Relaxed structures: I4/mmm MoSi2(110) on Fm-3m LuS(100)

5 cells of MoSi2(110) on 6 of LuS(100), with [001] along [011]; the film is strained by +0.2% and −3.4% in the plane and +0.6% along its normal. The learned potential PET-MAD placed the film on the substrate, for up to three pairs of terminations. DFT then relaxed up to 6 Å on each side of the interface, with the rest of the substrate held and the rest of the film rigid, and the same atoms of each slab alone.

The interface (30 Lu, 30 Mo, 30 S and 60 Si atoms), relaxed in r2SCAN+rVV10:
150
Lattice="-7.5511 0 0 -3.7756 -11.3267 0 0 0 38.4" pbc="T T F"
S -9.436 -9.44 6.722
S -5.661 -9.44 6.722
S -9.436 -5.665 6.722
S -5.661 -5.665 6.722
S -5.661 -1.889 6.722
S -1.885 -1.889 6.722
Lu -7.549 -7.554 7.043
Lu -3.773 -7.554 7.043
Lu -7.549 -3.779 7.043
Lu -3.773 -3.779 7.043
Lu -7.549 -0.003 7.043
Lu -3.773 -0.003 7.043
Lu -9.438 -9.439 9.546
Lu -5.663 -9.439 9.546
Lu -5.663 -5.664 9.546
Lu -1.887 -5.664 9.546
Lu -5.663 -1.888 9.546
Lu -1.887 -1.888 9.546
S -7.551 -7.55 9.606
S -3.776 -7.55 9.606
S -7.551 -3.775 9.606
S -3.776 -3.775 9.606
S -3.776 0.001 9.606
S 0 0.001 9.606
S -9.439 -9.439 12.242
S -5.663 -9.439 12.242
Lu -7.551 -7.551 12.242
Lu -3.776 -7.551 12.242
S -5.663 -5.663 12.242
S -1.888 -5.663 12.242
Lu -7.551 -3.776 12.242
Lu -3.776 -3.776 12.242
S -5.663 -1.888 12.242
S -1.888 -1.888 12.242
Lu -3.776 0 12.242
Lu 0 0 12.242
Lu -9.44 -9.468 14.813
Lu -1.889 -5.636 14.813
Lu -5.663 -9.462 14.925
S -7.545 -7.553 14.948
S -3.784 -7.551 14.948
Lu -5.666 -5.642 14.924
Lu -1.892 -1.927 14.918
Lu -5.661 -1.85 14.919
S -7.535 -3.765 14.99
S -3.796 -3.766 14.99
S -3.758 -0.011 14.99
S -0.018 -0.012 14.99
S -9.438 -9.437 17.318
S -1.893 -5.669 17.318
S -5.667 -9.373 17.626
S -5.664 -5.734 17.626
S -5.67 -1.866 17.593
S -1.886 -1.914 17.593
Lu -7.567 -11.236 17.888
Lu -3.765 -11.232 17.889
Lu -7.566 -3.875 17.888
Lu -3.764 -3.871 17.889
Lu -3.647 -7.556 18.081
Lu -7.684 -7.55 18.081
Si -10.652 -9.758 20.304
Si -8.229 -9.761 20.311
Si -8.23 -5.353 20.303
Si -3.103 -5.35 20.31
Mo -5.667 -9.809 20.357
Mo -5.665 -5.302 20.357
Mo -1.891 -3.025 20.394
Mo -5.665 -0.759 20.393
Si -6.923 -3.024 20.467
Si -4.41 -3.02 20.468
Si -3.146 -0.764 20.467
Si -0.634 -0.76 20.467
Mo -9.441 -7.555 20.597
Si -6.925 -7.558 20.634
Si -4.408 -7.553 20.634
Si -6.921 -9.826 22.632
Si -4.411 -9.826 22.631
Si -6.921 -5.285 22.63
Si -4.412 -5.285 22.632
Mo -9.442 -9.848 22.684
Si -8.203 -7.555 22.744
Mo -5.666 -7.555 22.746
Si -3.13 -7.555 22.744
Mo -1.89 -5.263 22.684
Si -8.201 -3.031 22.655
Mo -5.667 -3.037 22.67
Si -3.131 -3.031 22.655
Si -6.907 -0.753 22.655
Si -4.426 -0.753 22.655
Mo -1.891 -0.747 22.67
Si -10.691 -9.826 24.949
Si -8.192 -9.827 24.949
Mo -5.666 -9.823 24.947
Si -8.192 -5.285 24.949
Mo -5.666 -5.288 24.947
Si -3.14 -5.284 24.949
Mo -1.891 -3.015 24.942
Mo -5.666 -0.769 24.942
Mo -9.442 -7.556 24.973
Si -6.918 -7.555 24.99
Si -4.414 -7.556 24.991
Si -6.916 -3.027 24.958
Si -4.417 -3.027 24.957
Si -3.14 -0.757 24.957
Si -0.641 -0.758 24.957
Mo -9.441 -9.821 27.229
Si -6.92 -9.819 27.23
Si -4.412 -9.822 27.229
Si -8.187 -7.556 27.229
Mo -5.666 -7.556 27.229
Si -3.145 -7.553 27.23
Si -6.92 -5.288 27.23
Si -4.412 -5.291 27.229
Mo -1.89 -5.29 27.229
Si -8.187 -3.026 27.229
Mo -5.666 -3.025 27.229
Si -3.145 -3.022 27.23
Si -6.92 -0.757 27.23
Si -4.412 -0.76 27.229
Mo -1.89 -0.76 27.229
Si -10.695 -9.819 29.51
Si -8.188 -9.82 29.509
Mo -5.666 -9.821 29.472
Mo -9.442 -7.556 29.472
Si -6.92 -7.554 29.51
Si -4.412 -7.554 29.509
Si -8.188 -5.289 29.509
Mo -5.666 -5.29 29.472
Si -3.144 -5.289 29.51
Si -6.92 -3.023 29.51
Si -4.412 -3.024 29.509
Mo -1.891 -3.025 29.472
Mo -5.666 -0.76 29.472
Si -3.144 -0.758 29.51
Si -0.637 -0.758 29.509
Mo -9.442 -9.817 31.678
Mo -5.666 -7.552 31.678
Mo -1.891 -5.287 31.678
Mo -5.666 -3.021 31.678
Mo -1.891 -0.756 31.678
Si -6.894 -9.816 31.765
Si -4.441 -9.819 31.761
Si -8.216 -7.554 31.761
Si -3.118 -7.551 31.765
Si -6.894 -5.285 31.765
Si -4.441 -5.289 31.761
Si -8.216 -3.023 31.761
Si -3.118 -3.02 31.765
Si -6.894 -0.754 31.765
Si -4.441 -0.758 31.761

The strained slab of I4/mmm MoSi2(110) alone (30 Mo and 60 Si atoms), relaxed in r2SCAN+rVV10:
90
Lattice="-7.5511 0 0 -3.7756 -11.3267 0 0 0 25.6" pbc="T T F"
Si -10.664 -9.83 7.106
Si -8.223 -9.815 7.107
Si -6.888 -7.565 7.106
Si -4.448 -7.55 7.106
Si -8.223 -5.284 7.107
Si -3.112 -5.3 7.106
Si -6.888 -3.034 7.106
Si -4.448 -3.019 7.107
Si -3.112 -0.769 7.106
Si -0.672 -0.754 7.107
Mo -5.668 -9.823 7.179
Mo -9.443 -7.557 7.179
Mo -5.668 -5.292 7.179
Mo -1.892 -3.027 7.179
Mo -5.668 -0.761 7.179
Mo -9.443 -9.823 9.403
Si -6.91 -9.822 9.362
Si -4.425 -9.823 9.362
Si -8.2 -7.558 9.362
Mo -5.667 -7.557 9.403
Si -3.135 -7.557 9.362
Si -6.91 -5.292 9.362
Si -4.424 -5.292 9.362
Mo -1.892 -5.292 9.403
Si -8.2 -3.027 9.362
Mo -5.668 -3.027 9.403
Si -3.135 -3.027 9.362
Si -6.91 -0.761 9.362
Si -4.425 -0.761 9.362
Mo -1.892 -0.761 9.403
Si -10.694 -9.823 11.656
Si -8.19 -9.823 11.656
Mo -5.667 -9.823 11.657
Mo -9.442 -7.558 11.657
Si -6.918 -7.557 11.656
Si -4.415 -7.558 11.656
Si -8.19 -5.292 11.656
Mo -5.667 -5.292 11.657
Si -3.143 -5.292 11.656
Si -6.919 -3.027 11.656
Si -4.415 -3.027 11.656
Mo -1.891 -3.027 11.657
Mo -5.667 -0.761 11.657
Si -3.143 -0.761 11.656
Si -0.639 -0.762 11.656
Mo -9.441 -9.823 13.929
Si -6.92 -9.821 13.93
Si -4.412 -9.824 13.929
Si -8.187 -7.559 13.929
Mo -5.666 -7.558 13.929
Si -3.145 -7.555 13.93
Si -6.92 -5.29 13.93
Si -4.412 -5.293 13.929
Mo -1.89 -5.293 13.929
Si -8.187 -3.028 13.929
Mo -5.666 -3.027 13.929
Si -3.145 -3.025 13.93
Si -6.92 -0.759 13.93
Si -4.412 -0.762 13.929
Mo -1.89 -0.762 13.929
Si -10.695 -9.822 16.21
Si -8.188 -9.822 16.209
Mo -5.666 -9.823 16.172
Mo -9.442 -7.558 16.172
Si -6.92 -7.556 16.21
Si -4.412 -7.557 16.209
Si -8.188 -5.291 16.209
Mo -5.666 -5.293 16.172
Si -3.144 -5.291 16.21
Si -6.92 -3.026 16.21
Si -4.412 -3.026 16.209
Mo -1.891 -3.027 16.172
Mo -5.666 -0.762 16.172
Si -3.144 -0.76 16.21
Si -0.637 -0.761 16.209
Mo -9.442 -9.82 18.378
Mo -5.666 -7.554 18.378
Mo -1.891 -5.289 18.378
Mo -5.666 -3.023 18.378
Mo -1.891 -0.758 18.378
Si -6.894 -9.818 18.464
Si -4.441 -9.822 18.461
Si -8.216 -7.556 18.461
Si -3.118 -7.553 18.464
Si -6.894 -5.287 18.464
Si -4.441 -5.291 18.461
Si -8.216 -3.026 18.461
Si -3.118 -3.022 18.464
Si -6.894 -0.757 18.464
Si -4.441 -0.76 18.461
